Relaxed structures from a DFT study of these cases:
- the reaction NH2* + tBuCOOH → O2CtBu* + NH3 (tBuCOOH = pivalic acid) on amorphous Si3N4 with 4.3 NH2 and 4.3 NH per nm²
- the reaction tBuCOOH → O2CtBu* + H* (by O-H scission, opening one of the surface's Si-N bonds; tBuCOOH = pivalic acid) on amorphous Si3N4 with 4.3 NH2 and 4.3 NH per nm²
- pivalic acid adsorbed on amorphous Si3N4 with 4.3 NH2 and 4.3 NH per nm²

They can include metastable forms and reference structures, such as a clean host or a free molecule. Learned potentials proposed many of the starting structures, and made any amorphous part.

A slab (C5H38N46O2Si31), relaxed in r2SCAN+rVV10 with the first 39 atoms held:
122
Lattice="10.7284 0 0 0.5929 10.8538 0 0 0 30" pbc="T T F"
H 2.188 4.547 6
H 5.754 2.33 6.18
H 10.494 4.26 6.169
H 3.997 7.335 6.398
H 6.981 8.052 6.418
H 3.483 2.948 6.589
H 6.258 10.457 6.727
H 5.228 4.858 6.786
Si 1.007 4.578 6.898
H 1.956 8.568 7.009
H 10.335 1.802 7.178
N 3.734 6.919 7.282
Si 5.192 1.868 7.478
N 3.711 2.662 7.536
N 8.811 6.255 7.483
H 2.967 10.382 7.474
N 5.474 0.144 7.553
H 8.732 0.884 7.606
H 11.187 8.916 7.608
N 0.959 6.191 7.706
Si 7.428 7.49 7.714
N 8.138 0.096 7.828
Si 4.791 5.75 7.882
Si 2.231 7.385 7.867
N 10.335 8.554 8.019
N 1.193 3.546 8.276
Si 10.277 6.88 8.401
N 3.258 10.443 8.433
Si 10.619 2.415 8.501
N 6.178 6.616 8.522
Si 6.696 0.455 8.708
N 6.376 2.136 8.84
Si 2.89 3.427 8.774
Si 9.291 9.658 8.783
Si 8.696 4.95 8.914
N 7.897 8.588 8.904
N 9.094 3.269 8.985
N 3.942 4.813 9.137
N 2.371 7.853 9.543
Si 2.262 0.794 9.617
N 0.54 1.139 9.561
Si 3.487 9.26 9.627
Si 7.496 3.03 9.839
N 9.801 5.964 9.788
N 7.274 4.742 9.891
N 3.079 2.259 9.996
N 4.979 8.625 9.997
Si 6.638 8.917 10.039
Si 6.424 6.2 10.218
N 7.1 10.531 10.341
N 9.644 10.525 10.312
Si 3.92 5.092 10.824
N 3.424 10.555 10.81
Si 10.522 0.277 10.894
Si 1.971 7.058 11.098
N 7.028 7.593 11.105
N 5.01 6.282 11.246
N 2.294 5.339 11.269
Si 10.033 5.738 11.45
N 7.789 2.46 11.459
Si 8.422 10.34 11.505
Si 3.656 2.448 11.621
N 4.639 3.789 11.593
Si 4.709 7.943 11.615
N 0.958 9.686 11.606
N 10.526 4.111 11.826
N 0.388 7.046 11.761
N 3.033 7.991 12.138
N 4.742 1.268 12.242
N 10.483 1.353 12.273
Si 9.434 2.772 12.28
Si 4.381 10.706 12.266
Si 1.463 4.259 12.4
Si 10.63 8.567 12.387
N 8.961 8.863 12.361
Si 6.451 1.776 12.543
H 5.091 4.016 12.474
N 8.724 6.025 12.511
N 2.228 2.697 12.582
Si 7.912 7.511 12.556
N 5.256 9.275 12.593
Si 2.155 9.371 12.809
N 7.383 0.386 12.892
Si 1.271 1.405 13.234
H 8.595 5.343 13.25
N 2.938 10.83 13.314
H 5.799 9.121 13.438
H 7.878 10.676 13.723
N 6.199 2.877 13.826
N 9.014 3.181 13.919
N 0.857 8.804 13.873
N 1.569 4.955 13.972
N 7.035 7.65 14.041
H 1.1 5.836 14.127
H 6.953 3.437 14.195
H 6.349 6.928 14.231
H 8.636 2.39 14.433
H 5.41 2.764 14.441
H 9.856 3.459 14.415
H 0.991 8.039 14.524
H 1.387 4.319 14.737
N 0.803 1.833 14.841
H 7.657 7.734 14.843
H 10.732 9.787 14.831
H 10.753 1.294 15.207
H 1.571 1.74 15.496
O 10.167 10.346 15.5
H 7.083 0.836 15.693
H 6.741 10.179 15.785
O 9.266 8.343 15.914
C 9.335 9.54 16.141
C 6.707 0.063 16.367
H 6.012 0.536 17.065
H 9.016 1.239 17.237
C 8.442 10.254 17.154
H 7.287 8.469 17.598
C 8.637 0.471 17.912
C 7.865 9.227 18.126
H 9.486 0.035 18.443
H 7.987 0.95 18.647
H 8.658 8.718 18.676
H 7.212 9.728 18.843

A slab (C5H38N46O2Si31), relaxed in r2SCAN+rVV10 with the first 39 atoms held:
122
Lattice="10.7284 0 0 0.5929 10.8538 0 0 0 30" pbc="T T F"
H 2.188 4.547 6
H 5.754 2.33 6.18
H 10.494 4.26 6.169
H 3.997 7.335 6.398
H 6.981 8.052 6.418
H 3.483 2.948 6.589
H 6.258 10.457 6.727
H 5.228 4.858 6.786
Si 1.007 4.578 6.898
H 1.956 8.568 7.009
H 10.335 1.802 7.178
N 3.734 6.919 7.282
Si 5.192 1.868 7.478
N 3.711 2.662 7.536
N 8.811 6.255 7.483
H 2.967 10.382 7.474
N 5.474 0.144 7.553
H 8.732 0.884 7.606
H 11.187 8.916 7.608
N 0.959 6.191 7.706
Si 7.428 7.49 7.714
N 8.138 0.096 7.828
Si 4.791 5.75 7.882
Si 2.231 7.385 7.867
N 10.335 8.554 8.019
N 1.193 3.546 8.276
Si 10.277 6.88 8.401
N 3.258 10.443 8.433
Si 10.619 2.415 8.501
N 6.178 6.616 8.522
Si 6.696 0.455 8.708
N 6.376 2.136 8.84
Si 2.89 3.427 8.774
Si 9.291 9.658 8.783
Si 8.696 4.95 8.914
N 7.897 8.588 8.904
N 9.094 3.269 8.985
N 3.942 4.813 9.137
N 2.371 7.853 9.543
Si 2.262 0.794 9.618
N 0.541 1.144 9.567
Si 3.486 9.261 9.63
Si 7.494 3.032 9.839
N 9.805 5.956 9.788
N 7.274 4.743 9.891
N 3.083 2.262 9.996
N 4.978 8.627 10.004
Si 6.636 8.916 10.041
Si 6.424 6.204 10.217
N 7.101 10.531 10.341
N 9.644 10.526 10.314
Si 3.924 5.099 10.819
N 3.419 10.557 10.809
Si 10.522 0.272 10.903
Si 1.961 7.079 11.096
N 7.033 7.592 11.104
N 5.008 6.288 11.236
N 2.302 5.352 11.276
N 7.778 2.468 11.462
Si 10.027 5.75 11.454
Si 8.423 10.331 11.507
Si 3.661 2.451 11.617
N 4.641 3.801 11.616
Si 4.699 7.943 11.625
N 0.96 9.684 11.611
N 10.52 4.115 11.847
N 11.107 7.058 11.752
N 3.026 7.994 12.146
N 4.734 1.262 12.227
N 10.48 1.361 12.278
Si 9.412 2.769 12.296
Si 4.368 10.703 12.266
Si 1.454 4.255 12.352
Si 10.632 8.578 12.419
N 8.959 8.861 12.365
Si 6.442 1.765 12.537
H 4.99 4.105 12.519
N 8.721 6.026 12.519
N 2.228 2.711 12.57
Si 7.909 7.513 12.558
N 5.248 9.278 12.596
Si 2.138 9.373 12.841
N 7.373 0.38 12.886
Si 1.271 1.418 13.227
H 8.595 5.327 13.246
N 2.929 10.843 13.317
H 5.778 9.116 13.448
H 7.881 10.689 13.731
H 1.615 6.048 13.845
N 6.194 2.762 13.913
N 8.977 3.214 13.914
N 1.568 5.038 13.939
N 0.852 8.814 13.875
H 6.672 3.642 14.032
N 7.038 7.668 14.039
H 5.245 2.804 14.252
H 6.383 6.93 14.298
H 8.318 2.596 14.375
H 9.823 3.209 14.482
H 0.788 4.822 14.554
H 0.944 8.163 14.64
O 4.927 5.568 14.675
N 0.812 1.943 14.812
H 2.771 4.553 14.826
H 7.628 7.882 14.833
H 0.192 1.307 15.3
H 1.612 2.129 15.408
O 3.399 4.228 15.606
C 4.543 4.884 15.614
H 7.281 4.777 15.977
H 6.705 6.351 16.538
H 5.914 2.657 16.613
C 6.728 5.286 16.771
C 5.317 4.729 16.923
C 5.371 3.257 17.346
H 4.37 2.843 17.459
H 7.277 5.152 17.706
H 4.477 6.591 17.693
C 4.55 5.54 17.981
H 3.543 5.145 18.118
H 5.889 3.177 18.305
H 5.079 5.485 18.935

A slab (C5H38N46O2Si31), relaxed in r2SCAN+rVV10 with the first 39 atoms held:
122
Lattice="10.7284 0 0 0.5929 10.8538 0 0 0 30" pbc="T T F"
H 2.188 4.547 6
H 5.754 2.33 6.18
H 10.494 4.26 6.169
H 3.997 7.335 6.398
H 6.981 8.052 6.418
H 3.483 2.948 6.589
H 6.258 10.457 6.727
H 5.228 4.858 6.786
Si 1.007 4.578 6.898
H 1.956 8.568 7.009
H 10.335 1.802 7.178
N 3.734 6.919 7.282
Si 5.192 1.868 7.478
N 3.711 2.662 7.536
N 8.811 6.255 7.483
H 2.967 10.382 7.474
N 5.474 0.144 7.553
H 8.732 0.884 7.606
H 11.187 8.916 7.608
N 0.959 6.191 7.706
Si 7.428 7.49 7.714
N 8.138 0.096 7.828
Si 4.791 5.75 7.882
Si 2.231 7.385 7.867
N 10.335 8.554 8.019
N 1.193 3.546 8.276
Si 10.277 6.88 8.401
N 3.258 10.443 8.433
Si 10.619 2.415 8.501
N 6.178 6.616 8.522
Si 6.696 0.455 8.708
N 6.376 2.136 8.84
Si 2.89 3.427 8.774
Si 9.291 9.658 8.783
Si 8.696 4.95 8.914
N 7.897 8.588 8.904
N 9.094 3.269 8.985
N 3.942 4.813 9.137
N 2.371 7.853 9.543
Si 2.257 0.796 9.613
N 0.536 1.145 9.565
Si 3.475 9.261 9.637
Si 7.493 3.033 9.845
N 9.796 5.971 9.788
N 7.276 4.75 9.897
N 3.076 2.261 9.997
N 4.975 8.639 9.99
Si 6.623 8.929 10.011
Si 6.406 6.202 10.22
N 7.098 10.533 10.34
N 9.647 10.524 10.3
Si 3.919 5.076 10.823
N 3.399 10.562 10.812
Si 10.519 0.273 10.894
Si 2.011 7.061 11.108
N 4.994 6.272 11.227
N 6.931 7.641 11.156
N 2.304 5.332 11.278
Si 10.054 5.743 11.446
N 7.776 2.465 11.466
Si 8.429 10.3 11.485
Si 3.643 2.436 11.625
N 4.639 3.773 11.609
Si 4.787 7.946 11.63
N 0.958 9.682 11.604
N 10.53 4.106 11.802
N 0.423 7.035 11.755
N 3.076 8.017 12.137
N 4.723 1.244 12.23
N 10.45 1.349 12.278
Si 9.424 2.787 12.271
N 8.973 8.82 12.296
Si 4.332 10.7 12.279
Si 1.459 4.253 12.4
Si 10.639 8.546 12.367
Si 6.432 1.74 12.529
H 5.045 4.041 12.497
N 8.756 6.042 12.513
N 2.211 2.682 12.584
Si 7.898 7.493 12.572
N 5.221 9.283 12.695
Si 2.144 9.359 12.822
N 7.261 0.27 12.859
H 6.184 9.565 12.859
Si 1.242 1.397 13.239
H 8.526 5.295 13.161
N 2.906 10.828 13.324
H 7.695 0.07 13.75
N 6.233 2.755 13.886
N 9.002 3.261 13.885
N 0.837 8.796 13.864
N 1.553 4.938 13.973
N 7.002 7.427 14.021
H 6.822 3.547 14.088
H 1.105 5.827 14.141
H 6.201 8.011 14.207
H 8.499 2.586 14.449
H 5.359 2.752 14.387
H 9.832 3.534 14.401
H 0.942 8.052 14.544
H 1.389 4.302 14.742
N 0.748 1.803 14.842
H 10.553 9.755 14.758
H 7.551 7.271 14.857
H 10.634 1.335 15.155
O 9.861 10.239 15.348
H 1.471 1.638 15.531
H 6.662 10.187 15.502
H 7.055 0.774 15.798
O 9.408 8.123 15.925
C 9.204 9.314 16.053
C 7.179 10.766 16.273
H 5.834 0.285 16.972
C 8.197 9.908 17.033
H 6.915 8.153 17.077
H 8.874 0.756 17.525
C 7.482 8.779 17.769
C 8.963 10.787 18.033
H 8.19 8.138 18.293
H 6.785 9.2 18.496
H 9.71 10.206 18.577
H 7.671 0.352 18.759

A slab (C5H38N46O2Si31), relaxed in r2SCAN+rVV10 with the first 39 atoms held:
122
Lattice="10.7284 0 0 0.5929 10.8538 0 0 0 30" pbc="T T F"
H 2.188 4.547 6
H 5.754 2.33 6.18
H 10.494 4.26 6.169
H 3.997 7.335 6.398
H 6.981 8.052 6.418
H 3.483 2.948 6.589
H 6.258 10.457 6.727
H 5.228 4.858 6.786
Si 1.007 4.578 6.898
H 1.956 8.568 7.009
H 10.335 1.802 7.178
N 3.734 6.919 7.282
Si 5.192 1.868 7.478
N 3.711 2.662 7.536
N 8.811 6.255 7.483
H 2.967 10.382 7.474
N 5.474 0.144 7.553
H 8.732 0.884 7.606
H 11.187 8.916 7.608
N 0.959 6.191 7.706
Si 7.428 7.49 7.714
N 8.138 0.096 7.828
Si 4.791 5.75 7.882
Si 2.231 7.385 7.867
N 10.335 8.554 8.019
N 1.193 3.546 8.276
Si 10.277 6.88 8.401
N 3.258 10.443 8.433
Si 10.619 2.415 8.501
N 6.178 6.616 8.522
Si 6.696 0.455 8.708
N 6.376 2.136 8.84
Si 2.89 3.427 8.774
Si 9.291 9.658 8.783
Si 8.696 4.95 8.914
N 7.897 8.588 8.904
N 9.094 3.269 8.985
N 3.942 4.813 9.137
N 2.371 7.853 9.543
Si 2.227 0.797 9.611
N 0.515 1.12 9.604
Si 3.458 9.265 9.635
Si 7.501 3.032 9.84
N 9.792 5.982 9.783
N 7.27 4.746 9.888
N 3.068 2.257 9.992
N 4.969 8.677 9.971
Si 6.619 8.937 9.99
Si 6.385 6.189 10.204
N 9.724 10.438 10.343
N 7.131 10.535 10.326
Si 3.902 5.094 10.821
N 3.325 10.552 10.82
Si 10.56 0.204 11.027
Si 1.993 7.111 11.138
N 6.879 7.634 11.12
N 4.975 6.286 11.21
N 2.301 5.375 11.302
Si 10.041 5.764 11.435
N 7.817 2.464 11.457
Si 8.44 10.269 11.476
Si 3.668 2.465 11.603
N 4.66 3.798 11.576
Si 4.807 7.962 11.607
N 10.523 4.134 11.782
N 0.401 7.061 11.775
N 3.098 8.057 12.124
N 0.857 9.661 12.069
N 4.764 1.265 12.169
N 8.855 8.774 12.244
Si 4.358 10.732 12.237
N 10.527 1.396 12.306
Si 9.469 2.792 12.264
Si 1.436 4.286 12.391
Si 6.474 1.741 12.509
H 5.101 4.024 12.463
N 8.689 6.01 12.463
Si 7.819 7.456 12.536
N 2.254 2.759 12.582
Si 10.485 8.437 12.585
N 5.241 9.312 12.664
N 7.309 0.279 12.849
H 6.2 9.595 12.851
Si 2.268 9.357 13.001
H 8.503 5.268 13.128
N 2.403 0.061 13.314
Si 1.329 1.446 13.258
H 7.694 0.035 13.75
N 6.253 2.818 13.817
N 9.1 3.24 13.912
N 1.249 4.891 14.002
N 7.004 7.413 14.039
H 0.838 5.82 14.089
H 7.053 3.318 14.181
H 9.854 3.81 14.291
H 6.208 7.99 14.264
N 10.465 8.052 14.311
H 5.546 2.611 14.505
H 6.977 6.539 14.541
O 1.887 8.753 14.483
H 8.915 2.475 14.551
H 2.079 4.862 14.58
H 9.52 8.132 14.677
N 0.975 1.681 14.945
O 10.828 10.184 15.022
C 0.619 8.865 15.096
H 0.542 2.561 15.195
H 0.145 0.034 15.269
H 1.828 1.589 15.484
H 0.714 6.287 16.216
H 2.341 6.991 16.157
C 0.766 8.425 16.578
C 1.376 7.028 16.665
H 9.464 7.667 16.807
H 2.648 9.492 16.789
C 10.119 8.422 17.247
H 9.636 9.396 17.161
C 1.683 9.421 17.294
H 1.237 10.417 17.336
H 1.525 6.756 17.713
H 10.226 8.183 18.308
H 1.856 9.093 18.321

A slab (C5H38N46O2Si31), relaxed in r2SCAN+rVV10 with the first 39 atoms held:
122
Lattice="10.7284 0 0 0.5929 10.8538 0 0 0 30" pbc="T T F"
H 2.188 4.547 6
H 5.754 2.33 6.18
H 10.494 4.26 6.169
H 3.997 7.335 6.398
H 6.981 8.052 6.418
H 3.483 2.948 6.589
H 6.258 10.457 6.727
H 5.228 4.858 6.786
Si 1.007 4.578 6.898
H 1.956 8.568 7.009
H 10.335 1.802 7.178
N 3.734 6.919 7.282
Si 5.192 1.868 7.478
N 3.711 2.662 7.536
N 8.811 6.255 7.483
H 2.967 10.382 7.474
N 5.474 0.144 7.553
H 8.732 0.884 7.606
H 11.187 8.916 7.608
N 0.959 6.191 7.706
Si 7.428 7.49 7.714
N 8.138 0.096 7.828
Si 4.791 5.75 7.882
Si 2.231 7.385 7.867
N 10.335 8.554 8.019
N 1.193 3.546 8.276
Si 10.277 6.88 8.401
N 3.258 10.443 8.433
Si 10.619 2.415 8.501
N 6.178 6.616 8.522
Si 6.696 0.455 8.708
N 6.376 2.136 8.84
Si 2.89 3.427 8.774
Si 9.291 9.658 8.783
Si 8.696 4.95 8.914
N 7.897 8.588 8.904
N 9.094 3.269 8.985
N 3.942 4.813 9.137
N 2.371 7.853 9.543
Si 2.259 0.794 9.616
N 0.538 1.138 9.565
Si 3.485 9.262 9.63
Si 7.495 3.029 9.839
N 9.804 5.959 9.787
N 7.274 4.741 9.893
N 3.078 2.262 9.996
N 4.978 8.626 10.001
Si 6.638 8.917 10.04
Si 6.425 6.201 10.215
N 7.102 10.53 10.345
N 9.644 10.515 10.318
Si 3.921 5.101 10.82
N 3.424 10.56 10.807
Si 10.525 0.26 10.902
Si 1.959 7.078 11.103
N 7.041 7.588 11.094
N 5.013 6.287 11.248
N 2.295 5.35 11.267
Si 10.035 5.748 11.449
N 7.783 2.46 11.46
Si 8.424 10.332 11.515
Si 3.659 2.447 11.616
N 4.632 3.797 11.601
Si 4.695 7.947 11.618
N 0.962 9.679 11.624
N 10.521 4.11 11.825
N 11.108 7.054 11.764
N 3.032 7.994 12.145
N 4.738 1.267 12.238
N 10.479 1.357 12.271
Si 9.422 2.767 12.277
Si 1.455 4.247 12.349
Si 4.372 10.706 12.265
Si 10.638 8.573 12.447
N 8.957 8.858 12.384
H 5.074 4.044 12.479
N 8.733 6.025 12.52
Si 7.915 7.505 12.541
Si 6.444 1.773 12.551
N 2.225 2.699 12.572
N 5.26 9.279 12.588
N 7.382 0.388 12.899
Si 2.139 9.364 12.859
Si 1.268 1.401 13.224
H 8.568 5.307 13.218
N 2.939 10.837 13.317
H 5.76 9.127 13.457
H 7.868 10.681 13.732
N 6.191 2.826 13.873
N 8.986 3.213 13.9
N 1.58 4.976 13.939
N 0.865 8.802 13.891
H 1.173 5.901 14.031
N 6.994 7.603 14.011
H 6.278 6.895 14.139
H 6.839 3.544 14.153
H 5.299 2.875 14.336
H 8.472 2.498 14.404
H 9.828 3.392 14.438
H 3.053 5.305 14.491
H 1.212 4.381 14.676
H 1.025 8.154 14.652
N 0.789 1.87 14.823
H 7.56 7.633 14.85
O 3.913 5.47 15.053
H 10.753 1.313 15.188
H 1.555 1.801 15.484
O 2.585 7.043 15.941
H 6.383 5.777 15.975
C 3.616 6.393 15.959
H 5.571 8.301 16.089
C 5.851 5.633 16.916
H 5.536 4.589 16.957
C 5.102 8.042 17.04
C 4.657 6.574 17.063
H 4.243 8.696 17.184
H 6.556 5.808 17.733
H 5.822 8.223 17.842
H 3.613 5.245 18.444
C 3.945 6.285 18.393
H 3.076 6.932 18.508
H 4.632 6.462 19.224

A slab (C5H35N45O2Si31), relaxed in r2SCAN+rVV10 with the first 39 atoms held:
118
Lattice="10.7284 0 0 0.5929 10.8538 0 0 0 30" pbc="T T F"
H 2.188 4.547 6
H 5.754 2.33 6.18
H 10.494 4.261 6.169
H 3.997 7.335 6.398
H 6.981 8.052 6.417
H 3.483 2.948 6.589
H 6.258 10.457 6.727
H 5.228 4.859 6.786
Si 1.007 4.577 6.898
H 1.956 8.568 7.009
H 10.335 1.802 7.178
N 3.734 6.919 7.282
Si 5.192 1.868 7.478
N 3.711 2.662 7.536
N 8.811 6.255 7.483
H 2.967 10.382 7.474
N 5.474 0.144 7.553
H 8.732 0.884 7.606
H 11.187 8.916 7.608
N 0.959 6.191 7.706
Si 7.428 7.49 7.714
N 8.138 0.096 7.828
Si 4.791 5.75 7.882
Si 2.231 7.385 7.867
N 10.335 8.554 8.019
N 1.193 3.546 8.275
Si 10.277 6.88 8.401
N 3.258 10.443 8.433
Si 10.619 2.415 8.501
N 6.178 6.616 8.522
Si 6.697 0.455 8.707
N 6.376 2.136 8.839
Si 2.889 3.427 8.774
Si 9.291 9.658 8.783
Si 8.696 4.95 8.914
N 7.897 8.588 8.904
N 9.094 3.269 8.985
N 3.942 4.813 9.137
N 2.371 7.853 9.543
Si 2.258 0.795 9.615
N 0.535 1.133 9.559
Si 3.485 9.261 9.633
Si 7.498 3.028 9.838
N 9.807 5.957 9.786
N 7.272 4.739 9.888
N 3.074 2.26 9.996
N 4.978 8.631 10.022
Si 6.637 8.918 10.037
Si 6.418 6.194 10.212
N 7.1 10.53 10.341
N 9.643 10.514 10.321
Si 3.916 5.101 10.824
N 3.419 10.559 10.808
Si 10.523 0.266 10.9
Si 1.961 7.072 11.104
N 7.048 7.581 11.081
N 5.011 6.287 11.246
N 2.29 5.35 11.269
Si 10.05 5.733 11.445
N 7.794 2.462 11.456
Si 8.417 10.35 11.515
Si 3.655 2.448 11.62
N 4.629 3.795 11.595
Si 4.697 7.941 11.638
N 0.96 9.681 11.62
N 10.538 4.108 11.83
N 11.105 7.057 11.762
N 4.743 1.266 12.231
N 3.029 7.994 12.151
N 10.483 1.353 12.27
Si 9.437 2.771 12.274
Si 4.38 10.704 12.255
Si 1.474 4.26 12.402
Si 10.633 8.577 12.432
N 8.949 8.862 12.385
Si 6.452 1.777 12.542
H 5.079 4.026 12.476
N 8.727 6.008 12.496
Si 7.942 7.492 12.494
N 2.227 2.692 12.583
N 5.279 9.275 12.597
Si 2.142 9.368 12.846
N 7.386 0.397 12.902
Si 1.273 1.395 13.227
H 8.57 5.307 13.212
N 2.949 10.827 13.317
H 5.666 9.224 13.534
H 7.775 10.666 13.704
N 6.187 2.872 13.826
N 9.004 3.203 13.904
N 0.854 8.813 13.886
N 1.616 4.979 13.957
O 7.123 7.452 13.968
H 1.328 5.94 14.069
H 6.897 3.495 14.174
H 8.548 2.452 14.411
H 5.368 2.791 14.406
H 9.847 3.434 14.422
H 0.966 8.146 14.635
N 0.782 1.819 14.834
H 1.366 4.415 14.758
C 7.285 8.226 15.052
O 6.904 9.376 15.078
H 10.719 1.28 15.164
H 9.514 6.543 15.212
H 8.088 5.535 15.449
H 1.533 1.702 15.505
C 8.705 6.307 15.908
C 7.893 7.545 16.272
H 9.603 8.885 16.349
H 6.052 6.437 16.662
H 9.151 5.89 16.814
C 8.778 8.568 16.992
C 6.708 7.147 17.169
H 8.205 9.451 17.27
H 6.125 8.024 17.451
H 9.195 8.118 17.894
H 7.087 6.674 18.076

A slab (C5H35N45O2Si31), relaxed in r2SCAN+rVV10 with the first 39 atoms held:
118
Lattice="10.7284 0 0 0.5929 10.8538 0 0 0 30" pbc="T T F"
H 2.188 4.547 6
H 5.754 2.33 6.18
H 10.494 4.26 6.169
H 3.997 7.335 6.398
H 6.981 8.052 6.418
H 3.483 2.948 6.589
H 6.258 10.457 6.727
H 5.228 4.858 6.786
Si 1.007 4.578 6.898
H 1.956 8.568 7.009
H 10.335 1.802 7.178
N 3.734 6.919 7.282
Si 5.192 1.868 7.478
N 3.711 2.662 7.536
N 8.811 6.255 7.483
H 2.967 10.382 7.474
N 5.474 0.144 7.553
H 8.732 0.884 7.606
H 11.187 8.916 7.608
N 0.959 6.191 7.706
Si 7.428 7.49 7.714
N 8.138 0.096 7.828
Si 4.791 5.75 7.882
Si 2.231 7.385 7.867
N 10.335 8.554 8.019
N 1.193 3.546 8.275
Si 10.277 6.88 8.401
N 3.258 10.443 8.433
Si 10.619 2.415 8.501
N 6.178 6.616 8.522
Si 6.696 0.455 8.708
N 6.376 2.136 8.839
Si 2.89 3.427 8.774
Si 9.291 9.658 8.783
Si 8.696 4.95 8.914
N 7.897 8.588 8.904
N 9.094 3.269 8.985
N 3.942 4.813 9.137
N 2.371 7.853 9.543
Si 2.256 0.796 9.613
N 0.534 1.137 9.562
Si 3.478 9.262 9.636
Si 7.494 3.029 9.842
N 9.8 5.965 9.79
N 7.275 4.745 9.896
N 3.074 2.261 9.995
N 4.976 8.631 9.995
Si 6.626 8.927 10.013
Si 6.408 6.197 10.212
N 7.1 10.531 10.342
N 9.647 10.514 10.313
Si 3.915 5.093 10.825
N 3.406 10.562 10.81
Si 10.525 0.264 10.901
Si 1.98 7.079 11.108
N 6.991 7.613 11.106
N 5.005 6.281 11.241
N 2.294 5.352 11.273
N 7.783 2.455 11.459
Si 10.056 5.74 11.45
Si 8.427 10.336 11.503
Si 3.65 2.442 11.622
N 4.63 3.787 11.599
Si 4.742 7.948 11.632
N 0.956 9.677 11.623
N 10.534 4.111 11.829
N 0.392 7.055 11.764
N 3.057 8.018 12.138
N 4.732 1.254 12.236
N 10.47 1.353 12.27
Si 9.431 2.774 12.273
Si 4.345 10.706 12.274
Si 1.473 4.263 12.402
Si 10.636 8.568 12.434
N 8.952 8.845 12.356
Si 6.442 1.756 12.546
H 5.074 4.018 12.482
N 8.741 6.026 12.515
Si 7.933 7.493 12.499
N 2.218 2.69 12.579
N 5.214 9.275 12.67
N 7.353 0.352 12.889
Si 2.137 9.364 12.853
H 6.139 9.477 13.021
Si 1.256 1.402 13.23
H 8.53 5.299 13.192
N 2.921 10.835 13.323
H 7.898 10.668 13.749
N 6.189 2.845 13.835
N 8.998 3.213 13.9
O 6.975 7.379 13.872
N 0.854 8.804 13.885
N 1.617 4.977 13.958
H 1.322 5.935 14.076
H 6.909 3.454 14.187
H 8.559 2.463 14.425
H 5.392 2.736 14.441
H 9.837 3.469 14.412
H 4.38 6.872 14.596
H 0.942 8.161 14.657
N 0.77 1.837 14.834
H 1.376 4.408 14.757
C 6.797 8.123 14.972
O 7.235 9.246 15.088
H 10.709 1.3 15.173
H 6.284 5.409 15.254
H 4.147 8.448 15.368
H 1.523 1.725 15.503
C 4.497 7.426 15.529
C 5.955 7.414 16.022
C 6.426 5.964 16.181
H 3.867 6.953 16.286
H 7.481 5.913 16.458
H 5.844 5.478 16.967
H 5.726 9.196 17.237
C 6.068 8.167 17.344
H 7.101 8.192 17.695
H 5.457 7.67 18.1

A slab (H28N46Si31), relaxed in r2SCAN+rVV10 with the first 39 atoms held:
105
Lattice="10.7284 0 0 0.5929 10.8538 0 0 0 30" pbc="T T F"
H 2.188 4.547 6
H 5.754 2.33 6.18
H 10.494 4.26 6.169
H 3.997 7.335 6.398
H 6.981 8.052 6.418
H 3.483 2.948 6.589
H 6.258 10.457 6.727
H 5.228 4.858 6.786
Si 1.007 4.578 6.898
H 1.956 8.568 7.009
H 10.335 1.802 7.178
N 3.734 6.919 7.282
Si 5.192 1.868 7.478
N 3.711 2.662 7.536
N 8.811 6.255 7.483
H 2.967 10.382 7.474
N 5.474 0.144 7.553
H 8.732 0.884 7.606
H 11.187 8.916 7.608
N 0.959 6.191 7.706
Si 7.428 7.49 7.714
N 8.138 0.096 7.828
Si 4.791 5.75 7.882
Si 2.231 7.385 7.867
N 10.335 8.554 8.019
N 1.193 3.546 8.276
Si 10.277 6.88 8.401
N 3.258 10.443 8.433
Si 10.619 2.415 8.501
N 6.178 6.616 8.522
Si 6.696 0.455 8.708
N 6.376 2.136 8.84
Si 2.89 3.427 8.774
Si 9.291 9.658 8.783
Si 8.696 4.95 8.914
N 7.897 8.588 8.904
N 9.094 3.269 8.985
N 3.942 4.813 9.137
N 2.371 7.853 9.543
Si 2.256 0.798 9.612
N 0.535 1.138 9.558
Si 3.472 9.263 9.642
Si 7.494 3.031 9.844
N 9.789 5.976 9.784
N 7.279 4.75 9.904
N 3.071 2.264 10.001
N 4.974 8.642 9.993
Si 6.624 8.932 10.01
Si 6.408 6.205 10.218
N 7.102 10.534 10.344
N 9.651 10.512 10.306
Si 3.92 5.077 10.826
N 3.397 10.569 10.815
Si 10.534 0.25 10.891
Si 2 7.064 11.106
N 6.946 7.642 11.146
N 4.998 6.273 11.226
N 2.304 5.332 11.289
Si 10.046 5.757 11.439
N 7.779 2.456 11.465
Si 8.434 10.297 11.491
Si 3.632 2.44 11.633
N 4.631 3.773 11.614
Si 4.778 7.946 11.63
N 0.965 9.66 11.603
N 0.411 7.046 11.742
N 10.51 4.113 11.773
N 3.078 8.01 12.131
N 4.71 1.248 12.249
N 10.462 1.345 12.262
Si 9.438 2.771 12.257
N 8.968 8.827 12.337
Si 4.319 10.698 12.288
Si 1.423 4.245 12.384
Si 10.64 8.546 12.418
Si 6.428 1.741 12.533
H 5.084 4.011 12.491
N 8.762 6.05 12.532
N 2.193 2.689 12.591
Si 7.892 7.496 12.57
N 5.218 9.282 12.696
H 6.181 9.575 12.842
N 7.264 0.276 12.862
Si 2.133 9.326 12.85
H 8.422 5.265 13.074
Si 1.238 1.375 13.259
N 2.893 10.806 13.34
H 7.605 0.014 13.773
N 6.242 2.81 13.846
N 9.085 3.234 13.898
N 0.888 8.636 13.884
N 1.292 4.871 13.997
N 6.965 7.405 14
H 1.041 5.853 14.072
H 7.022 3.357 14.181
H 6.208 8.027 14.234
H 9.829 3.822 14.267
H 5.499 2.671 14.511
H 8.899 2.484 14.551
H 2.113 4.713 14.569
H 0.606 9.199 14.676
H 7.398 7.006 14.817
N 0.774 1.555 14.906
H 0.435 2.454 15.213
H 1.489 1.229 15.542
